Relaxed structures: Fm-3m K2PtCl6(111) on Fm-3m SnF3(111)

3 cells of K2PtCl6(111) on 4 of SnF3(111), with [11-2] along [10-1]; the film is strained by +3.8% and +3.8% in the plane and −2.5% along its normal. The learned potential PET-MAD placed the film on the substrate, for up to three pairs of terminations. DFT then relaxed up to 6 Å on each side of the interface, with the rest of the substrate held and the rest of the film rigid, and the same atoms of each slab alone.

The interface (72 Cl, 96 F, 24 K, 12 Pt and 32 Sn atoms), relaxed in r2SCAN+rVV10:
236
Lattice="-12.279 0 0 6.1395 -10.634 0 0 0 53.76" pbc="T T F"
F 0.675 -10.2 7.322
F -2.395 -4.883 7.322
Sn -3.738 -9.293 7.415
Sn -6.808 -3.976 7.415
F -8.034 -6.045 7.817
F -11.104 -0.728 7.817
F -6.249 -9.079 8.017
F -9.319 -3.762 8.017
F -1.989 -10.432 8.171
F -5.059 -5.115 8.171
F -3.272 -7.335 8.374
F -6.341 -2.018 8.374
Sn -3.203 -5.398 8.97
Sn -6.273 -0.081 8.97
F 1.452 -6.179 9.143
F -1.618 -0.862 9.143
Sn -6.049 -10.578 9.291
Sn -9.118 -5.261 9.291
F -4.211 -9.594 9.492
F -7.281 -4.277 9.492
F -0.217 -8.85 9.686
F -3.287 -3.533 9.686
F -1.484 -5.79 9.894
F -4.554 -0.473 9.894
F 3.814 -6.606 10.552
F -4.086 -5.973 10.614
F 0.744 -1.289 10.552
F -7.156 -0.656 10.614
F -6.67 -9.482 10.795
F -9.74 -4.165 10.795
Sn 0.003 -7.042 11.136
Sn -3.067 -1.725 11.136
Sn -6.191 -7.158 11.27
Sn -9.261 -1.841 11.27
F -3.07 -10.481 12.605
F 3.07 -10.481 12.605
F -4.472 -8.052 12.605
F -1.668 -8.052 12.605
F 1.667 -8.052 12.605
F 4.472 -8.052 12.605
F -6.14 -5.164 12.605
F 0 -5.164 12.605
F -7.542 -2.735 12.605
F -4.737 -2.735 12.605
F -1.402 -2.735 12.605
F 1.402 -2.735 12.605
Sn -3.07 -8.862 13.75
Sn 3.07 -8.862 13.75
Sn -6.14 -3.545 13.75
Sn 0 -3.545 13.75
F -4.472 -9.671 14.895
F -1.668 -9.671 14.895
F 1.667 -9.671 14.895
F 4.472 -9.671 14.895
F -3.07 -7.242 14.895
F 3.07 -7.242 14.895
F -7.542 -4.354 14.895
F -4.737 -4.354 14.895
F -1.402 -4.354 14.895
F 1.402 -4.354 14.895
F -6.14 -1.925 14.895
F 0 -1.925 14.895
Sn -3.07 -5.317 16.256
Sn 3.07 -5.317 16.256
Sn -6.14 0 16.256
Sn 0 0 16.256
F -6.14 -8.709 17.618
F 0 -8.709 17.618
F -7.542 -6.28 17.618
F -4.737 -6.28 17.618
F -1.402 -6.28 17.618
F 1.402 -6.28 17.618
F -9.209 -3.392 17.618
F -3.07 -3.392 17.618
F -10.612 -0.963 17.618
F -7.807 -0.963 17.618
F -4.472 -0.963 17.618
F -1.667 -0.963 17.618
Sn -6.139 -7.089 18.763
Sn 0 -7.089 18.763
Sn -9.209 -1.772 18.763
Sn -3.07 -1.772 18.763
F -7.542 -7.899 19.908
F -4.737 -7.899 19.908
F -1.402 -7.899 19.908
F 1.402 -7.899 19.908
F -6.14 -5.47 19.908
F 0 -5.47 19.908
F -10.612 -2.582 19.908
F -7.807 -2.582 19.908
F -4.472 -2.582 19.908
F -1.668 -2.582 19.908
F -9.209 -0.153 19.908
F -3.07 -0.153 19.908
Sn -3.071 -8.899 21.228
Sn -0.049 -3.695 21.237
Sn -6.091 -3.614 21.228
Sn 3.063 -8.917 21.326
F -5.482 -10.099 21.395
F -8.184 -5.012 21.707
F -1.791 -4.932 21.729
F -4.482 -5.194 21.833
F -1.197 -9.887 22.07
F 1.368 -5.351 22.232
F -5.691 -1.373 22.197
F 4.448 -10.052 22.917
F 1.464 -9.509 22.863
F -2.959 -7.154 23.003
F 3.344 -7.304 23.087
Sn -3.089 -5.209 23.245
Sn -5.904 -10.1 23.282
F -5.824 -8.06 23.288
Sn 3.035 -5.367 23.299
F -9.407 -3.37 23.497
F -3.388 -3.334 23.497
F 0.364 -1.427 23.462
Sn -6.185 -0.004 23.513
F -3.906 -10.181 23.595
F -7.772 -1.199 24.036
F -7.484 -5.341 24.33
F -4.677 -5.585 24.508
F -1.584 -5.311 24.458
F -0.675 -9.224 24.688
Sn -9.722 -1.623 24.838
F 2.021 -5.639 24.918
F -5.204 -0.912 24.907
F -6.073 -9.87 25.221
Sn -6.165 -6.918 25.199
K -0.152 -6.869 25.899
Cl -3.449 -7.477 26.712
Cl -8.529 -3.515 26.836
K -5.195 -2.114 27.145
Cl -2.672 -4.224 27.164
Cl 0.825 -9.509 27.428
Cl 0.727 -2.262 27.421
Cl -2.417 -0.523 27.408
Cl -8.797 -0.294 27.425
Cl 3.731 -7.838 27.481
Cl -5.751 -5.261 27.695
K -5.682 -9.729 27.774
Pt -3.623 -5.901 28.455
Pt -9.497 -2.247 28.544
Pt 2.731 -9.526 28.75
Cl -1.5 -6.479 29.208
Cl 2.096 -4.133 29.71
Cl -7.48 -2.274 29.706
Cl -4.567 -7.548 29.839
K -1.334 -2.443 29.951
Cl -4.368 -0.584 30.039
K -1.206 -9.594 30.075
Cl 1.756 -7.911 30.121
K -7.661 -6.139 30.123
Cl 4.605 -9.576 30.15
Cl -3.853 -4.361 30.173
Cl -10.467 -0.905 30.177
K 2.691 -9.565 32.801
Cl -3.329 -9.544 32.819
Cl -0.425 -7.911 32.818
Cl -6.601 -7.697 32.82
K -3.449 -6.021 32.801
Cl 2.81 -5.999 32.819
Cl -6.564 -4.367 32.818
Cl -0.462 -4.152 32.82
K -9.588 -2.476 32.801
Cl -3.329 -2.454 32.819
Cl -0.425 -0.822 32.818
Cl -6.601 -0.607 32.82
Pt -1.406 -9.565 34.141
Pt -7.545 -6.021 34.141
Pt -1.406 -2.476 34.141
K -5.499 -9.567 35.481
Cl 0.519 -9.59 35.461
Cl -2.345 -7.888 35.464
Cl 3.756 -7.678 35.462
Cl -5.62 -6.045 35.461
K 0.641 -6.022 35.481
Cl -8.485 -4.343 35.464
Cl -2.384 -4.133 35.462
K -5.499 -2.477 35.481
Cl 0.519 -2.501 35.461
Cl -2.345 -0.798 35.464
Cl -8.523 -0.589 35.462
K -1.402 -9.565 38.239
K -7.542 -6.021 38.239
K -1.402 -2.476 38.239
Cl 4.857 -9.544 38.258
Cl -4.518 -7.911 38.256
Cl 1.585 -7.697 38.258
Cl -1.283 -5.999 38.258
Cl 1.622 -4.367 38.256
Cl -4.555 -4.152 38.258
Cl -7.422 -2.454 38.258
Cl -4.518 -0.822 38.256
Cl -10.694 -0.607 38.258
Pt -5.499 -9.565 39.579
Pt 0.641 -6.021 39.579
Pt -5.499 -2.476 39.579
Cl -3.574 -9.59 40.899
K 2.687 -9.567 40.919
Cl -6.438 -7.888 40.902
Cl -0.337 -7.678 40.9
K -3.452 -6.022 40.919
Cl 2.566 -6.045 40.899
Cl -0.299 -4.343 40.902
Cl -6.477 -4.133 40.9
K -9.592 -2.477 40.919
Cl -3.574 -2.501 40.899
Cl -6.438 -0.798 40.902
Cl -0.337 -0.589 40.9
K -5.493 -9.565 43.673
Cl 0.782 -9.535 43.705
Cl 3.666 -7.933 43.7
Cl -2.529 -7.686 43.703
Cl -5.357 -5.99 43.705
K 0.646 -6.02 43.673
Cl -2.474 -4.388 43.7
Cl -8.668 -4.141 43.703
K -5.493 -2.476 43.673
Cl 0.782 -2.446 43.705
Cl -8.613 -0.843 43.7
Cl -2.529 -0.596 43.703
Pt 2.689 -9.565 45.063
Pt -3.451 -6.02 45.063
Pt -9.59 -2.476 45.063
K -1.41 -9.571 46.088
K -7.55 -6.026 46.088
K -1.41 -2.482 46.088
Cl 4.619 -9.598 46.376
Cl 1.752 -7.876 46.376
Cl -4.447 -7.677 46.376
Cl -1.521 -6.053 46.376
Cl -4.387 -4.331 46.376
Cl 1.693 -4.132 46.376
Cl -7.66 -2.508 46.376
Cl -10.527 -0.786 46.376
Cl -4.447 -0.587 46.376

The strained slab of Fm-3m K2PtCl6(111) alone (72 Cl, 24 K and 12 Pt atoms), relaxed in r2SCAN+rVV10:
108
Lattice="-12.279 0 0 6.1395 -10.634 0 0 0 33.6" pbc="T T F"
Cl 0.788 -9.438 7.294
Cl 3.8 -7.989 7.299
Cl -2.594 -7.776 7.295
Cl -5.354 -5.888 7.297
Cl -2.34 -4.442 7.303
Cl -8.739 -4.235 7.295
Cl 0.786 -2.34 7.296
Cl -8.475 -0.903 7.3
Cl -2.591 -0.688 7.298
K -5.483 -9.592 7.581
K 0.654 -6.047 7.579
K -5.476 -2.503 7.58
Pt 2.71 -9.584 8.604
Pt -3.431 -6.039 8.604
Pt -9.57 -2.495 8.603
K -1.386 -9.591 9.946
K -7.529 -6.046 9.945
K -1.387 -2.499 9.947
Cl 4.608 -9.725 9.961
Cl 1.879 -7.869 9.958
Cl -4.505 -7.616 9.956
Cl -1.531 -6.184 9.96
Cl -4.258 -4.325 9.962
Cl 1.631 -4.069 9.954
Cl -7.67 -2.645 9.959
Cl -10.392 -0.778 9.961
Cl -4.504 -0.526 9.956
K 2.708 -9.589 12.743
K -3.431 -6.045 12.743
K -9.571 -2.5 12.743
Cl -3.312 -9.568 12.762
Cl -0.407 -7.935 12.761
Cl -6.584 -7.721 12.762
Cl 2.828 -6.023 12.762
Cl -6.547 -4.391 12.761
Cl -0.444 -4.176 12.762
Cl -3.312 -2.478 12.762
Cl -0.407 -0.846 12.761
Cl -6.583 -0.631 12.762
Pt -1.388 -9.589 14.084
Pt -7.527 -6.045 14.084
Pt -1.388 -2.5 14.084
K -5.481 -9.591 15.423
Cl 0.537 -9.614 15.404
Cl -2.328 -7.912 15.407
Cl 3.774 -7.702 15.405
Cl -5.603 -6.07 15.404
K 0.658 -6.046 15.423
Cl -8.467 -4.367 15.407
Cl -2.366 -4.157 15.405
K -5.481 -2.501 15.423
Cl 0.537 -2.525 15.404
Cl -2.328 -0.823 15.407
Cl -8.505 -0.613 15.405
K -1.385 -9.589 18.181
Cl 4.874 -9.568 18.2
Cl -4.5 -7.935 18.199
Cl 1.603 -7.721 18.2
K -7.524 -6.045 18.181
Cl -1.265 -6.023 18.2
Cl 1.639 -4.391 18.199
Cl -4.537 -4.176 18.2
Cl -7.405 -2.478 18.2
K -1.385 -2.5 18.181
Cl -4.5 -0.846 18.199
Cl -10.677 -0.631 18.2
Pt -5.481 -9.589 19.522
Pt 0.659 -6.045 19.522
Pt -5.481 -2.5 19.522
Cl -3.556 -9.614 20.842
Cl -6.42 -7.912 20.845
Cl -0.319 -7.702 20.843
Cl 2.583 -6.07 20.842
Cl -0.281 -4.367 20.845
Cl -6.459 -4.157 20.843
Cl -3.556 -2.525 20.842
Cl -6.42 -0.823 20.845
Cl -0.319 -0.613 20.843
K 2.705 -9.591 20.861
K -3.435 -6.046 20.861
K -9.574 -2.501 20.861
K -5.475 -9.589 23.616
Cl 0.8 -9.559 23.647
Cl 3.684 -7.957 23.643
Cl -2.511 -7.71 23.646
Cl -5.34 -6.014 23.647
K 0.664 -6.045 23.616
Cl -2.456 -4.412 23.643
Cl -8.65 -4.165 23.646
K -5.475 -2.5 23.616
Cl 0.8 -2.47 23.647
Cl -8.595 -0.868 23.643
Cl -2.511 -0.62 23.646
Pt 2.707 -9.589 25.006
Pt -3.433 -6.044 25.006
Pt -9.572 -2.5 25.006
K -1.393 -9.595 26.031
K -7.532 -6.051 26.031
K -1.393 -2.506 26.031
Cl 4.636 -9.622 26.319
Cl 1.77 -7.9 26.318
Cl -4.429 -7.701 26.319
Cl -1.503 -6.077 26.319
Cl -4.369 -4.355 26.318
Cl 1.71 -4.156 26.319
Cl -7.643 -2.532 26.319
Cl -10.509 -0.81 26.318
Cl -4.429 -0.612 26.319
